Relaxed structures from a DFT study of one CH4 molecule in amorphous SiO2

They can include metastable forms, forms that only their symmetry keeps from distorting, and reference structures, such as a clean host or a free molecule. Many lattices were held, and may come from another functional. Learned potentials proposed many of the starting structures, and made any amorphous part.

A cell of the film with one added CH4 (1 C, 4 H, 72 O and 36 Si atoms), relaxed in r2SCAN+rVV10:
113
Lattice="11.7281 0.0129 -0.0083 0.0129 11.4017 0.174 -0.0083 0.174 11.5722" pbc="T T T"
O 2.465 0.578 0.11
Si 3.399 1.887 0.07
O 3.641 5.336 0.244
O 0.793 10.017 0.337
Si 5.246 5.438 0.356
O 8.794 6.504 0.68
O 7.839 11.21 0.781
O 11.377 3.337 0.86
O 3.218 9.524 1.191
O 10.867 8.094 1.379
O 5.855 9.493 1.382
O 3.838 2.503 1.511
Si 9.37 7.555 1.771
Si 7.338 10.031 1.77
O 5.479 5.69 1.942
O 8.366 8.806 1.878
Si 4.474 9.896 2.141
O 4.367 0.077 2.154
Si 0.075 3.734 2.366
H 0.161 0.084 2.629
O 1.609 3.322 2.618
Si 4.503 1.571 2.661
O 11.654 5.337 2.72
O 6.085 1.829 2.896
O 8.708 1.432 3.16
O 9.487 6.749 3.173
O 7.177 10.729 3.225
O 10.816 2.925 3.312
Si 7.244 0.86 3.523
Si 4.924 5.604 3.474
O 3.842 4.42 3.635
O 4.459 9.336 3.642
H 0.761 10.037 3.664
Si 2.704 3.288 3.813
C 0.253 10.997 3.777
O 3.55 1.892 3.933
Si 10.816 6.117 3.869
Si 9.426 2.616 4.01
O 8.33 3.821 4.029
O 4.157 6.885 4.084
H 10.977 10.845 4.169
H 0.805 0.233 4.287
O 6.264 5.458 4.36
O 11.516 7.372 4.64
Si 4.114 8.311 4.827
O 7.045 0.861 5.119
Si 7.315 4.511 5.097
O 10.504 5.048 5.062
O 1.823 3.416 5.158
O 2.642 8.69 5.395
O 9.756 2.16 5.519
O 6.441 3.361 5.826
O 9.607 8.885 5.815
Si 10.931 7.97 6.043
O 5.12 8.393 6.102
O 8.184 5.332 6.199
Si 6.683 1.852 6.336
Si 9.778 5.338 6.502
Si 2.078 3.749 6.704
O 9.361 11.2 6.736
O 2.272 5.36 6.774
O 0.409 8.737 6.787
Si 9.39 1.356 6.871
Si 2.017 8.874 6.877
O 5.343 1.292 6.99
O 10.346 6.768 6.969
O 7.202 9.625 6.979
Si 8.818 9.716 6.964
O 3.404 3.037 7.233
O 7.926 1.841 7.377
Si 5.816 8.921 7.469
O 0.86 3.289 7.645
O 10.124 4.253 7.631
O 2.39 10.283 7.578
O 2.709 7.727 7.825
O 10.518 1.689 7.97
Si 4.385 2.064 8.029
Si 2.244 6.219 8.135
Si 11.124 3.158 8.276
O 4.876 9.96 8.307
O 9.312 9.2 8.425
O 6.146 7.692 8.496
O 3.565 0.856 8.731
O 0.719 6.295 8.669
Si 3.463 10.643 8.75
O 5.324 2.996 8.984
O 3.091 5.436 9.277
O 7.896 6.169 9.829
O 11.192 3.325 9.872
Si 6.826 7.396 9.941
Si 8.878 9.681 9.901
O 8.489 11.262 9.883
Si 0.27 6.468 10.204
O 2.906 10.129 10.188
O 10.437 6.226 10.28
O 7.62 8.762 10.398
O 7.327 2.095 10.547
Si 5.891 2.805 10.498
Si 2.63 4.874 10.743
O 0.567 7.962 10.724
O 2.692 3.252 10.786
Si 9.035 5.799 10.918
O 10.145 9.55 10.875
Si 8.334 0.905 10.952
O 4.863 1.684 11.077
O 1.148 5.42 11.076
O 5.77 6.892 11.07
Si 10.345 3.154 11.242
O 9.725 1.656 11.341
O 5.879 4.222 11.316
O 9.112 4.224 11.262
Si 11.461 9.013 11.632
Si 2.352 10.539 11.662

A cell of the film with one added CH4 (1 C, 4 H, 72 O and 36 Si atoms), relaxed in r2SCAN+rVV10:
113
Lattice="11.7281 0.0129 -0.0083 0.0129 11.4017 0.174 -0.0083 0.174 11.5722" pbc="T T T"
O 9.767 1.477 0.063
O 9.138 4.043 0.067
O 2.533 0.495 0.322
Si 3.429 1.829 0.302
Si 11.511 8.79 0.362
Si 2.426 10.277 0.351
O 3.657 5.278 0.463
Si 5.257 5.41 0.579
O 0.855 9.954 0.634
O 8.786 6.507 1.009
O 7.866 11.226 1.059
O 11.384 3.291 1.229
O 3.276 9.46 1.48
O 5.917 9.473 1.642
O 10.909 8.055 1.687
O 3.8 2.464 1.751
Si 7.386 10.037 2.044
Si 9.4 7.553 2.084
O 5.463 5.655 2.168
O 8.431 8.831 2.169
O 4.407 0.049 2.393
Si 4.537 9.866 2.406
Si 0.085 3.697 2.736
Si 4.531 1.552 2.875
O 6.118 1.84 3.046
O 1.622 3.295 2.973
O 11.654 5.304 3.069
O 8.705 1.472 3.517
O 9.508 6.762 3.495
O 7.216 10.742 3.492
O 10.84 2.904 3.724
Si 4.914 5.605 3.701
Si 7.228 0.88 3.77
O 3.873 4.392 3.932
O 4.559 9.329 3.917
Si 2.759 3.237 4.128
O 3.628 1.856 4.182
O 8.352 3.939 4.229
Si 10.832 6.123 4.2
Si 9.39 2.688 4.345
O 4.116 6.882 4.28
O 6.272 5.56 4.571
O 11.553 7.39 4.931
Si 4.154 8.286 5.067
O 6.876 0.877 5.339
Si 7.315 4.6 5.299
O 10.506 5.09 5.426
O 1.917 3.268 5.499
O 2.685 8.685 5.627
O 9.538 2.319 5.91
O 6.413 3.433 5.963
O 9.734 9.063 6.056
Si 10.975 8.048 6.309
O 8.14 5.414 6.438
O 5.151 8.313 6.354
Si 6.47 1.918 6.497
Si 9.718 5.453 6.819
O 5.043 1.476 7.046
Si 1.918 3.671 7.041
O 2.132 5.281 7.051
O 0.484 8.755 7.063
Si 2.096 8.838 7.123
O 9.259 11.317 7.059
Si 9.122 1.463 7.222
O 10.279 6.903 7.23
O 7.264 9.539 7.184
Si 8.863 9.778 7.224
O 7.603 1.816 7.648
Si 5.895 8.83 7.701
O 0.557 3.243 7.778
O 2.555 10.211 7.834
O 3.1 2.991 7.867
O 2.737 7.643 8.04
O 9.992 4.467 8.053
Si 4.288 2.049 8.346
H 0.054 11.382 8.275
O 10.104 1.897 8.409
Si 2.2 6.17 8.389
Si 10.921 3.269 8.609
O 5.008 9.877 8.588
O 6.232 7.596 8.717
O 9.375 9.25 8.675
O 0.692 6.296 8.963
Si 3.59 10.534 9.048
O 3.704 0.735 9.081
O 5.333 2.941 9.226
C 0.297 11.297 9.332
H 1.096 0.588 9.393
O 3.067 5.394 9.517
H 0.606 10.273 9.532
H 11.148 0.165 9.756
O 7.935 6.122 10.143
O 11.186 3.386 10.195
Si 6.868 7.353 10.192
Si 8.929 9.654 10.172
O 8.545 11.236 10.182
Si 0.289 6.429 10.516
O 3.015 9.992 10.473
O 10.456 6.222 10.645
O 7.657 8.729 10.624
Si 5.928 2.78 10.736
O 7.375 2.09 10.779
O 2.712 3.183 11.007
Si 2.638 4.806 10.979
O 0.626 7.91 11.045
Si 8.372 0.903 11.224
O 10.172 9.464 11.171
O 1.162 5.347 11.346
Si 9.05 5.785 11.264
O 5.778 6.874 11.303
O 4.923 1.669 11.36
O 5.912 4.207 11.537
Si 10.367 3.155 11.582

A cell of the film with one added CH4 (1 C, 4 H, 72 O and 36 Si atoms), relaxed in r2SCAN+rVV10:
113
Lattice="11.5768 0.2785 -0.1733 0.2785 11.6497 -0.3982 -0.1733 -0.3982 12.0152" pbc="T T T"
O 3.81 11.718 -0.439
O 2.843 7.273 -0.09
O 5.145 8.745 -0.081
Si 1.233 6.995 0
Si 5.301 3.131 0.1
O 0.295 8.329 0.107
Si 11.185 0.369 0.209
Si 0.31 3.066 0.565
Si 3.822 8.29 0.738
O 11.513 1.828 0.804
O 4.284 4.174 0.838
O 2.906 9.642 0.802
O 10.862 10.901 0.808
O 9.381 8.594 0.97
Si 10.863 9.3 1.013
O 1.815 3.333 1.075
O 10.869 4.361 1.093
O 5.777 2.05 1.232
O 1.039 6.286 1.423
Si 3.113 3.777 1.906
O 7.097 7.475 1.995
O 9.385 6.199 2.1
O 4.395 7.663 2.127
Si 8.701 7.654 2.133
Si 10.438 5.046 2.476
O 11.315 9.137 2.567
Si 5.126 1.796 2.719
H 1.907 0.335 2.844
O 3.683 2.536 2.772
O 2.746 4.993 2.909
Si 1.472 5.995 2.942
Si 5.817 7.869 2.926
O 4.854 0.251 3.134
O 5.967 9.45 3.199
O 9.773 3.9 3.357
H 0.274 0.704 3.463
O 0.125 5.308 3.53
O 9.032 8.341 3.579
C 1.263 0.327 3.725
O 6.145 2.521 3.737
H 1.453 10.955 3.701
O 1.83 7.331 3.767
Si 10.378 9.188 3.899
Si 5.462 10.801 3.892
O 5.87 7.001 4.297
O 9.928 10.681 4.29
H 1.702 0.961 4.497
O 9.396 1.663 4.534
O 6.655 11.445 4.748
Si 9.458 3.267 4.777
O 4.286 10.39 4.923
O 11.284 8.501 5.044
Si 6.455 3.284 5.12
O 7.981 3.8 5.177
Si 1.29 7.879 5.199
O 5.482 4.56 5.297
Si 9.572 0.397 5.518
O 2.085 9.215 5.614
Si 5.625 6.14 5.653
O 10.546 3.682 5.926
Si 3.26 10.179 6.148
O 1.558 6.666 6.225
O 6.28 2.201 6.313
O 4.24 6.684 6.293
O 10.924 0.619 6.371
Si 6.733 0.655 6.451
O 8.334 0.432 6.587
O 6.83 6.261 6.742
O 2.442 0.002 6.922
Si 2.869 6.342 7.099
Si 10.275 3.918 7.527
O 2.86 4.79 7.463
O 9.049 4.938 7.53
O 3.842 9.527 7.527
O 5.925 0.114 7.74
Si 10.896 1.115 7.913
O 3.232 2.314 7.959
Si 7.847 5.893 7.955
O 9.949 2.429 8.117
Si 2.361 0.977 8.195
O 10.632 11.486 8.329
O 11.464 4.537 8.448
O 2.755 7.279 8.415
O 7.141 9.532 8.371
O 0.809 1.304 8.489
O 8.511 7.278 8.474
Si 3.283 3.779 8.638
Si 6.739 11.066 8.688
Si 3.597 8.593 8.84
O 4.732 4.179 9.205
O 7.142 5.079 9.165
O 5.04 8.064 9.324
Si 8.108 8.599 9.291
O 2.941 0.248 9.5
Si 9.547 11.16 9.475
O 7.815 0.157 9.577
O 9.383 9.541 9.672
O 2.213 3.877 9.839
O 5.623 11.161 9.845
Si 0.647 4.194 10.059
O 2.824 9.289 10.084
Si 5.929 4.704 10.151
O 7.286 8.135 10.619
Si 4.029 0.347 10.674
Si 5.747 7.648 10.716
O 0.554 5.636 10.82
O 4.353 1.888 10.97
O 0.05 3 10.991
O 5.574 6.06 10.95
O 9.826 0.234 11.179
O 6.247 3.585 11.3
O 1.057 10.739 11.336
Si 2.539 10.13 11.454

A cell of the film with one added CH4 (1 C, 4 H, 72 O and 36 Si atoms), relaxed in r2SCAN+rVV10:
113
Lattice="11.5768 0.2785 -0.1733 0.2785 11.6497 -0.3982 -0.1733 -0.3982 12.0152" pbc="T T T"
O 3.82 11.717 -0.449
O 2.86 7.267 -0.093
O 5.15 8.755 -0.087
Si 1.252 6.985 -0.009
Si 5.269 3.156 0.104
O 0.329 8.33 0.086
Si 11.186 0.367 0.217
H 8.108 10.323 0.244
H 7.613 0.442 0.496
Si 0.299 3.054 0.579
Si 3.83 8.293 0.734
H 6.55 11.059 0.655
C 7.63 11.202 0.67
O 11.506 1.817 0.844
O 4.245 4.195 0.835
O 2.911 9.643 0.798
O 10.861 10.875 0.787
O 9.439 8.502 0.951
Si 10.888 9.273 1
O 1.796 3.332 1.101
O 10.856 4.37 1.078
O 5.741 2.097 1.25
O 1.041 6.292 1.419
H 7.976 11.333 1.701
Si 3.095 3.789 1.921
O 7.099 7.494 1.982
O 9.33 6.143 2.146
Si 8.706 7.624 2.129
O 4.403 7.673 2.125
Si 10.433 5.026 2.48
O 11.331 9.141 2.559
Si 5.103 1.813 2.736
O 3.663 2.557 2.798
O 2.733 5.007 2.924
Si 1.461 6.008 2.941
Si 5.824 7.883 2.924
O 4.819 0.268 3.147
O 5.968 9.464 3.199
O 9.834 3.84 3.354
O 0.109 5.326 3.523
O 9.04 8.342 3.558
O 6.136 2.518 3.753
O 1.824 7.342 3.764
Si 10.384 9.187 3.885
Si 5.456 10.814 3.892
O 5.879 7.009 4.293
O 9.933 10.679 4.273
O 9.365 1.652 4.56
O 6.648 11.468 4.743
Si 9.464 3.256 4.78
O 4.287 10.389 4.923
O 11.276 8.498 5.038
Si 6.472 3.295 5.12
O 7.992 3.833 5.136
Si 1.286 7.894 5.194
O 5.491 4.565 5.303
Si 9.568 0.379 5.526
O 2.065 9.243 5.593
Si 5.632 6.147 5.651
O 10.542 3.67 5.938
Si 3.248 10.189 6.138
O 1.565 6.689 6.225
O 6.34 2.217 6.325
O 4.245 6.687 6.292
O 10.925 0.606 6.37
Si 6.745 0.656 6.454
O 8.338 0.384 6.601
O 6.836 6.27 6.742
O 2.436 0.015 6.902
Si 2.873 6.349 7.096
Si 10.266 3.902 7.538
O 2.847 4.796 7.457
O 9.037 4.92 7.539
O 3.817 9.532 7.519
O 5.93 0.12 7.74
Si 10.898 1.102 7.912
O 3.23 2.318 7.939
Si 7.85 5.897 7.957
O 9.941 2.409 8.12
Si 2.361 0.982 8.182
O 10.639 11.469 8.329
O 2.764 7.276 8.42
O 7.151 9.538 8.373
O 0.808 1.302 8.486
O 11.452 4.518 8.463
O 8.529 7.282 8.46
Si 3.279 3.779 8.623
Si 6.748 11.073 8.687
Si 3.589 8.602 8.835
O 4.731 4.179 9.184
O 7.135 5.101 9.174
O 5.042 8.095 9.316
Si 8.116 8.596 9.286
O 2.948 0.255 9.485
Si 9.554 11.16 9.479
O 7.825 0.162 9.578
O 9.383 9.541 9.687
O 2.214 3.858 9.831
O 5.628 11.175 9.838
Si 0.649 4.171 10.066
Si 5.913 4.715 10.144
O 2.813 9.293 10.08
O 7.289 8.106 10.602
Si 4.031 0.356 10.664
Si 5.74 7.654 10.703
O 0.568 5.616 10.823
O 5.534 6.07 10.933
O 4.342 1.898 10.97
O 0.058 2.974 11.001
O 9.844 0.248 11.172
O 6.221 3.605 11.305
O 1.067 10.755 11.344
Si 2.543 10.135 11.453

A cell of the film with one added CH4 (1 C, 4 H, 72 O and 36 Si atoms), relaxed in r2SCAN+rVV10:
113
Lattice="11.5768 0.2785 -0.1733 0.2785 11.6497 -0.3982 -0.1733 -0.3982 12.0152" pbc="T T T"
O 2.835 7.277 -0.08
O 5.136 8.751 -0.092
O 3.504 0.09 -0.049
Si 1.228 6.992 0.015
Si 5.319 3.147 0.084
O 0.291 8.324 0.131
Si 11.196 0.369 0.228
Si 0.343 3.057 0.588
Si 3.817 8.301 0.734
O 11.582 1.809 0.832
O 4.312 4.199 0.825
O 2.901 9.654 0.791
O 10.888 10.906 0.838
O 9.377 8.613 0.984
Si 10.865 9.305 1.036
O 1.849 3.351 1.075
O 10.881 4.318 1.133
O 5.816 2.067 1.209
O 1.034 6.269 1.431
Si 3.15 3.8 1.901
O 7.101 7.469 1.993
O 9.414 6.209 2.082
O 4.396 7.678 2.122
Si 8.705 7.653 2.134
Si 10.441 5.043 2.494
O 11.304 9.145 2.594
Si 5.177 1.814 2.702
O 3.746 2.568 2.756
O 2.768 5.008 2.911
Si 1.476 5.988 2.949
Si 5.82 7.878 2.919
O 4.89 0.273 3.125
O 5.972 9.461 3.184
O 9.73 3.941 3.395
O 0.136 5.292 3.545
H 0.828 2.311 3.615
O 9.023 8.327 3.59
O 6.206 2.531 3.719
O 1.819 7.334 3.762
H 1.984 1.002 3.943
Si 10.36 9.184 3.922
Si 5.465 10.81 3.881
O 5.869 7.019 4.294
O 9.892 10.671 4.324
C 1.383 1.79 4.399
O 9.433 1.66 4.543
Si 9.468 3.263 4.806
O 6.647 11.426 4.772
H 2.038 2.497 4.912
O 4.265 10.407 4.889
H 0.687 1.355 5.111
Si 6.459 3.28 5.123
O 11.272 8.494 5.059
Si 1.283 7.891 5.193
O 7.991 3.757 5.254
O 5.501 4.571 5.273
Si 9.548 0.396 5.539
Si 5.638 6.149 5.646
O 2.064 9.241 5.584
O 10.561 3.682 5.947
Si 3.247 10.191 6.124
O 1.571 6.686 6.222
O 6.206 2.194 6.298
O 4.254 6.678 6.298
O 10.889 0.582 6.419
Si 6.699 0.664 6.462
O 8.305 0.475 6.596
O 6.852 6.274 6.723
O 2.433 0.011 6.909
Si 2.876 6.349 7.097
Si 10.284 3.927 7.544
O 2.845 4.798 7.46
O 9.075 4.968 7.543
O 3.831 9.529 7.499
O 5.913 0.131 7.766
Si 10.882 1.12 7.946
O 3.22 2.324 7.947
Si 7.862 5.916 7.948
O 9.942 2.441 8.137
Si 2.355 0.985 8.183
O 2.766 7.283 8.415
O 7.152 9.556 8.382
O 10.625 11.509 8.392
O 0.803 1.308 8.488
O 11.476 4.531 8.468
O 8.516 7.305 8.472
Si 3.28 3.785 8.631
Si 6.735 11.083 8.71
Si 3.6 8.606 8.823
O 7.142 5.102 9.148
O 4.736 4.182 9.179
O 5.048 8.09 9.308
Si 8.11 8.616 9.305
O 2.948 0.259 9.484
Si 9.532 11.184 9.527
O 7.804 0.18 9.612
O 9.372 9.562 9.713
O 2.225 3.881 9.848
O 5.614 11.164 9.863
Si 0.658 4.191 10.077
Si 5.928 4.716 10.127
O 2.829 9.301 10.069
O 7.281 8.134 10.622
Si 4.019 0.361 10.671
Si 5.739 7.656 10.703
O 0.554 5.634 10.832
O 5.556 6.069 10.925
O 4.353 1.901 10.967
O 0.066 2.996 11.015
O 9.805 0.255 11.238
O 6.258 3.597 11.271
O 1.037 10.72 11.309
Si 2.53 10.137 11.439

A cell of the film with one added CH4 (1 C, 4 H, 72 O and 36 Si atoms), relaxed in r2SCAN+rVV10:
113
Lattice="11.5768 0.2785 -0.1733 0.2785 11.6497 -0.3982 -0.1733 -0.3982 12.0152" pbc="T T T"
O 2.82 7.244 -0.058
O 5.107 8.718 -0.09
Si 1.211 6.971 0.006
Si 5.306 3.129 0.08
O 0.284 8.311 0.118
Si 11.184 0.371 0.214
Si 0.348 3.044 0.584
Si 3.794 8.28 0.747
O 4.313 4.182 0.837
O 2.87 9.63 0.784
O 10.856 10.898 0.801
O 0.044 1.511 1.008
O 9.372 8.593 0.965
Si 10.851 9.299 1.014
O 1.845 3.351 1.085
O 10.859 4.281 1.125
O 5.798 2.053 1.211
O 0.991 6.227 1.407
Si 3.148 3.786 1.909
O 7.097 7.465 1.976
O 9.408 6.192 2.071
Si 8.702 7.639 2.12
O 4.39 7.669 2.134
Si 10.43 5.021 2.482
O 11.297 9.16 2.571
Si 5.164 1.808 2.71
O 3.72 2.547 2.778
O 2.765 5.004 2.903
Si 1.461 5.966 2.921
Si 5.823 7.869 2.914
O 4.895 0.265 3.135
O 5.965 9.45 3.185
O 9.71 3.933 3.396
O 0.132 5.261 3.531
O 9.025 8.319 3.572
O 6.198 2.538 3.715
O 1.81 7.329 3.7
Si 10.367 9.167 3.909
Si 5.474 10.802 3.887
O 5.903 7.008 4.287
O 9.91 10.645 4.353
O 9.473 1.639 4.53
Si 9.479 3.24 4.805
O 6.675 11.405 4.762
O 4.284 10.423 4.913
O 11.289 8.443 5.018
Si 6.465 3.263 5.13
Si 1.305 7.873 5.145
O 8.005 3.706 5.282
O 5.539 4.572 5.289
Si 9.568 0.384 5.544
O 2.072 9.237 5.512
Si 5.689 6.15 5.649
O 10.575 3.676 5.938
Si 3.228 10.185 6.111
O 1.647 6.669 6.159
O 6.185 2.169 6.291
O 4.31 6.678 6.305
O 10.9 0.583 6.434
Si 6.704 0.647 6.457
O 8.313 0.486 6.59
O 6.904 6.293 6.723
O 2.385 -0.007 6.904
Si 2.924 6.321 7.069
O 2.877 4.764 7.412
Si 10.3 3.934 7.534
O 9.123 5.012 7.546
O 3.777 9.503 7.49
H 10.597 8.911 7.688
O 5.909 0.106 7.752
H 0.765 8.889 7.822
O 3.19 2.294 7.941
Si 10.854 1.122 7.96
Si 7.892 5.935 7.966
O 9.929 2.457 8.131
H 0.109 7.249 8.087
C 11.543 8.588 8.115
Si 2.322 0.96 8.186
O 11.51 4.513 8.448
O 2.81 7.213 8.413
O 7.155 9.563 8.407
O 10.551 11.531 8.406
O 0.778 1.286 8.525
O 8.519 7.324 8.531
Si 3.29 3.763 8.601
Si 6.712 11.087 8.717
Si 3.583 8.576 8.817
O 4.762 4.134 9.132
O 7.161 5.086 9.139
H 11.554 8.767 9.189
O 5.047 8.109 9.306
Si 8.087 8.632 9.362
O 2.927 0.231 9.478
O 7.751 0.225 9.638
Si 9.477 11.235 9.569
O 2.251 3.898 9.831
O 9.292 9.625 9.833
O 5.583 11.152 9.861
Si 0.68 4.182 10.064
Si 5.929 4.69 10.098
O 2.799 9.256 10.063
Si 3.988 0.343 10.673
Si 5.71 7.636 10.701
O 7.25 8.119 10.657
O 0.55 5.629 10.807
O 5.523 6.043 10.881
O 4.321 1.882 10.976
O 0.091 2.991 11.011
O 9.787 0.33 11.251
O 6.242 3.575 11.256
O 1.004 10.689 11.279
Si 2.497 10.105 11.426
O 3.573 11.312 11.561

A cell of the film with one added CH4 (1 C, 4 H, 72 O and 36 Si atoms), relaxed in r2SCAN+rVV10:
113
Lattice="11.5768 0.2785 -0.1733 0.2785 11.6497 -0.3982 -0.1733 -0.3982 12.0152" pbc="T T T"
O 3.441 0.235 0.011
O 2.776 7.416 -0.014
O 5.079 8.885 -0.035
Si 5.265 3.287 0.141
Si 1.169 7.131 0.076
O 0.233 8.463 0.195
Si 11.14 0.509 0.289
Si 0.292 3.196 0.652
Si 3.76 8.441 0.795
O 2.847 9.795 0.848
O 11.536 1.947 0.894
O 4.262 4.341 0.885
O 10.834 11.047 0.901
O 9.319 8.756 1.045
O 1.798 3.493 1.136
Si 10.808 9.446 1.099
O 10.827 4.451 1.2
O 5.763 2.208 1.266
O 0.972 6.402 1.489
Si 3.099 3.943 1.961
O 9.361 6.351 2.138
O 7.045 7.608 2.054
O 4.34 7.82 2.183
Si 8.649 7.793 2.195
Si 10.385 5.184 2.556
O 11.248 9.287 2.656
Si 5.127 1.956 2.76
O 3.696 2.711 2.816
O 2.714 5.151 2.97
Si 1.42 6.127 3.007
Si 5.764 8.02 2.979
O 4.841 0.415 3.185
O 5.917 9.602 3.244
O 9.667 4.09 3.462
O 0.081 5.431 3.607
O 8.966 8.466 3.652
H 0.814 2.594 3.768
O 6.157 2.673 3.776
O 1.761 7.476 3.817
Si 5.409 10.95 3.941
H 1.853 1.169 4.004
Si 10.303 9.323 3.985
O 5.812 7.162 4.355
O 9.836 10.809 4.388
C 1.35 1.996 4.51
O 9.386 1.802 4.602
O 6.589 11.562 4.837
Si 9.414 3.404 4.87
O 4.204 10.552 4.945
H 2.09 2.624 5.009
O 11.216 8.632 5.121
H 0.646 1.607 5.24
Si 6.403 3.42 5.183
Si 1.227 8.03 5.249
O 7.937 3.89 5.326
O 5.448 4.712 5.33
Si 9.493 0.537 5.6
O 2.006 9.382 5.64
Si 5.585 6.289 5.706
O 10.508 3.824 6.01
Si 3.187 10.333 6.181
O 1.52 6.826 6.276
O 6.139 2.333 6.356
O 4.204 6.816 6.365
O 10.831 0.72 6.484
Si 6.641 0.805 6.524
O 8.247 0.623 6.655
O 6.803 6.413 6.781
O 2.371 0.151 6.968
Si 2.822 6.489 7.156
O 2.788 4.938 7.521
Si 10.232 4.069 7.607
O 9.03 5.118 7.605
O 3.773 9.671 7.555
O 5.857 0.276 7.831
Si 10.822 1.262 8.01
O 3.158 2.464 8.002
Si 7.811 6.06 8.007
Si 2.295 1.125 8.242
O 9.884 2.584 8.199
O 7.095 9.701 8.446
O 11.427 4.667 8.53
O 2.707 7.425 8.472
O 8.461 7.451 8.532
O 0.744 1.448 8.553
Si 3.225 3.923 8.688
Si 6.677 11.227 8.775
O 10.285 0.004 8.856
Si 3.543 8.748 8.88
O 4.689 4.313 9.226
O 7.093 5.242 9.205
O 4.991 8.23 9.364
Si 8.052 8.759 9.367
O 2.892 0.401 9.541
Si 9.472 11.329 9.595
O 7.744 0.325 9.681
O 9.313 9.706 9.781
O 2.177 4.022 9.911
O 5.554 11.305 9.927
Si 0.608 4.33 10.139
O 2.774 9.444 10.126
Si 5.875 4.852 10.179
Si 3.96 0.503 10.732
O 7.222 8.272 10.681
Si 5.68 7.793 10.758
O 0.5 5.775 10.891
O 4.296 2.043 11.026
O 5.495 6.204 10.974
O 0.015 3.137 11.079
O 9.746 0.401 11.305
O 6.205 3.734 11.325
O 0.976 10.854 11.365
Si 2.471 10.278 11.497

A cell of the film with one added CH4 (1 C, 4 H, 72 O and 36 Si atoms), relaxed in r2SCAN+rVV10:
113
Lattice="11.5768 0.2785 -0.1733 0.2785 11.6497 -0.3982 -0.1733 -0.3982 12.0152" pbc="T T T"
O 3.993 11.648 -0.447
O 2.965 7.251 -0.101
O 5.251 8.78 -0.054
Si 1.355 6.962 -0.035
O 0.414 8.296 -0.003
Si 11.268 0.338 0.146
Si 5.394 3.037 0.118
Si 0.31 3.012 0.599
O 10.865 10.841 0.653
O 11.482 1.779 0.832
O 4.296 4.037 0.787
Si 3.937 8.261 0.753
O 3.008 9.606 0.835
O 9.492 8.505 0.871
Si 10.953 9.248 0.882
O 1.821 3.253 1.101
O 10.902 4.335 1.127
O 5.862 1.987 1.274
O 1.144 6.28 1.401
Si 3.152 3.676 1.886
O 7.222 7.425 2.022
O 4.519 7.599 2.124
Si 8.822 7.658 2.109
O 9.519 6.215 2.175
O 11.474 9.139 2.419
Si 10.552 5.045 2.519
Si 5.168 1.718 2.738
O 3.707 2.427 2.752
O 2.861 4.936 2.86
Si 1.614 5.969 2.905
Si 5.929 7.789 2.95
O 4.932 0.164 3.134
O 6.083 9.367 3.227
O 9.898 3.933 3.439
O 0.284 5.278 3.518
O 9.183 8.471 3.476
O 1.997 7.3 3.727
O 6.136 2.466 3.784
Si 10.565 9.275 3.76
Si 5.623 10.745 3.892
O 10.123 10.773 4.117
O 5.963 6.903 4.319
O 9.431 1.692 4.539
O 6.857 11.426 4.659
Si 9.489 3.283 4.819
H 10.397 6.581 4.867
O 11.506 8.671 4.918
O 4.518 10.372 5
O 7.993 3.817 5.131
Si 1.464 7.899 5.141
Si 6.495 3.226 5.152
O 5.495 4.476 5.373
Si 9.71 0.403 5.459
O 2.326 9.174 5.585
H 8.982 5.896 5.663
Si 5.672 6.064 5.691
C 9.769 6.638 5.746
H 9.315 7.624 5.822
O 10.517 3.64 6.032
O 1.623 6.679 6.192
Si 3.452 10.15 6.18
O 11.074 0.619 6.298
O 6.444 2.12 6.339
O 4.286 6.639 6.299
Si 6.902 0.568 6.415
O 8.5 0.329 6.558
H 10.395 6.462 6.621
O 6.848 6.167 6.815
O 2.596 -0.033 6.915
Si 2.907 6.33 7.105
O 2.875 4.789 7.525
Si 10.238 3.761 7.639
O 3.989 9.501 7.577
O 6.078 -0.045 7.663
O 8.883 4.595 7.747
Si 11.033 0.971 7.88
O 3.314 2.296 7.961
Si 7.843 5.771 8.042
Si 2.49 0.927 8.199
O 10.055 2.238 8.185
O 10.767 11.266 8.183
O 7.27 9.37 8.337
O 2.796 7.289 8.404
O 0.925 1.171 8.51
O 11.406 4.479 8.511
O 8.631 7.113 8.514
Si 6.878 10.914 8.621
Si 3.3 3.747 8.677
Si 3.688 8.553 8.868
O 4.695 4.179 9.347
O 7.061 5.152 9.297
Si 8.225 8.46 9.295
O 5.105 7.964 9.364
Si 9.7 11.017 9.371
O 7.961 0.006 9.488
O 3.098 0.197 9.488
O 9.503 9.411 9.659
O 2.189 3.73 9.838
O 5.767 11.027 9.784
Si 0.648 4.12 10.087
O 2.915 9.257 10.109
Si 5.898 4.705 10.287
Si 4.204 0.244 10.644
O 7.375 8.038 10.622
O 0.659 5.577 10.816
Si 5.823 7.605 10.767
O 4.577 1.772 10.932
O 10.03 0.191 10.994
O 0.033 2.949 11.03
O 5.564 6.047 11.123
O 6.318 3.572 11.384
O 1.219 10.77 11.4
Si 2.675 10.103 11.488
